Relaxed point defects in NbCrO4 (Pbcn)

Each is one defect in a periodic cell, named by the atoms that it adds and removes. Nearby atoms may have rearranged, and its site needn't be the most stable one. Unless it was free, the lattice is the bulk crystal's, which may come from another functional.

One O vacancy (Cr20Nb20O79), relaxed in r2SCAN:
119
Lattice="9.0415 0 -4.8577 4.5208 0 9.7153 -4.5208 -11.5464 -14.573" pbc="T T T"
O 3.383 -10.848 -17.451
Cr 2.271 -10.801 -15.794
O 3.296 -9.344 -14.97
O 1.162 -10.824 -14.188
O 5.675 -10.845 -14.171
O 5.549 -7.971 -14.209
Nb -0.035 -9.607 -13.315
Nb 4.534 -9.563 -13.337
O -1.197 -10.86 -12.55
O 3.349 -10.834 -12.558
O 3.482 -7.962 -12.528
O -3.299 -9.395 -11.813
O 1.216 -9.36 -11.771
O 5.752 -9.36 -11.775
O 5.623 -6.481 -11.752
Cr -2.285 -10.824 -10.929
Cr 2.259 -10.81 -10.933
Cr 6.793 -10.809 -10.928
Nb 2.264 -7.751 -10.925
Nb 6.78 -7.743 -10.923
O -1.244 -9.366 -10.099
O 3.302 -9.353 -10.1
O 7.842 -9.378 -10.093
O 3.434 -6.485 -10.119
O 5.582 -7.95 -9.361
O 1.168 -10.833 -9.319
O 5.706 -10.839 -9.315
O 1.04 -7.971 -9.343
O 5.623 -5.069 -9.313
Nb 0.008 -9.565 -8.474
Nb 4.507 -9.584 -8.502
Cr 0.014 -6.52 -8.497
Cr 4.54 -6.513 -8.504
Nb 6.8 -3.782 -8.5
Nb 8.911 -9.378 -8.391
O -1.166 -10.848 -7.699
O 3.383 -10.85 -7.739
O -1.029 -7.967 -7.671
O 3.497 -7.973 -7.656
O 7.998 -7.921 -7.683
O 3.436 -5.079 -7.695
O 7.962 -5.071 -7.696
O 1.21 -9.373 -6.893
O 5.775 -9.331 -6.91
O 1.107 -6.49 -6.881
O 5.617 -6.498 -6.884
O 5.553 -3.592 -6.912
Nb 2.277 -7.773 -6.078
Cr 0.02 -5.036 -6.077
Cr 4.521 -5.035 -6.07
Cr 9.05 -5.043 -6.072
Cr 2.223 -10.835 -6.003
Nb 6.692 -7.761 -5.935
O -1.077 -6.478 -5.266
O 3.424 -6.486 -5.253
O 7.946 -6.481 -5.273
O 3.265 -9.359 -5.179
O 3.497 -3.586 -5.239
O 7.999 -3.603 -5.239
O 1.035 -7.976 -4.485
O 1.115 -5.064 -4.462
O 10.145 -5.078 -4.453
O 5.755 -2.187 -4.487
O 5.537 -7.938 -4.436
O 5.607 -5.076 -4.443
Cr 0.038 -6.472 -3.661
Cr 9.044 -6.512 -3.651
Nb 6.792 -3.789 -3.655
Cr 4.487 -6.486 -3.614
Nb 2.258 -3.75 -3.641
Cr 6.789 -0.742 -3.65
O 3.482 -7.965 -2.792
O 3.418 -5.052 -2.82
O 7.951 -5.073 -2.835
O 3.299 -2.182 -2.812
O 7.814 -2.197 -2.808
O 1.032 -3.589 -2.055
O 5.556 -3.585 -2.055
O 10.079 -3.589 -2.056
O 10.178 -0.704 -2.056
O 1.104 -6.496 -2.032
O 5.611 -6.477 -2.017
O 5.697 -0.697 -2.031
Nb 2.289 -7.759 -1.19
Cr 4.526 -5.021 -1.212
Cr 9.047 -5.032 -1.214
Nb 0.027 -1.976 -1.195
Nb 4.536 -1.98 -1.214
Nb 9.046 -1.986 -1.216
O 3.431 -6.476 -0.401
O 3.491 -3.582 -0.369
O 8.011 -3.59 -0.379
O 3.361 -0.726 -0.412
O 7.876 -0.7 -0.41
O 5.623 -5.069 0.406
O 1.209 -2.221 0.363
O 5.754 -2.188 0.374
O 10.271 -2.19 0.368
Nb 2.278 -3.798 1.225
Nb 6.791 -3.792 1.222
Cr 2.217 -0.718 1.157
Cr 6.78 -0.737 1.207
Cr 11.303 -0.748 1.216
O 3.437 -5.088 2.024
O 7.819 -2.181 2.042
O 3.324 -2.256 2.091
O 12.326 -2.197 2.057
O 5.585 -3.598 2.809
O 5.682 -0.697 2.824
O 10.212 -0.705 2.836
Nb 4.503 -1.986 3.615
Nb 9.046 -1.991 3.639
O 3.343 -0.712 4.448
O 7.877 -0.707 4.438
O 3.502 -3.598 4.494
O 12.418 -0.687 4.458
O 5.757 -2.192 5.232
Cr 6.783 -0.732 6.064
O 5.676 -0.716 7.668
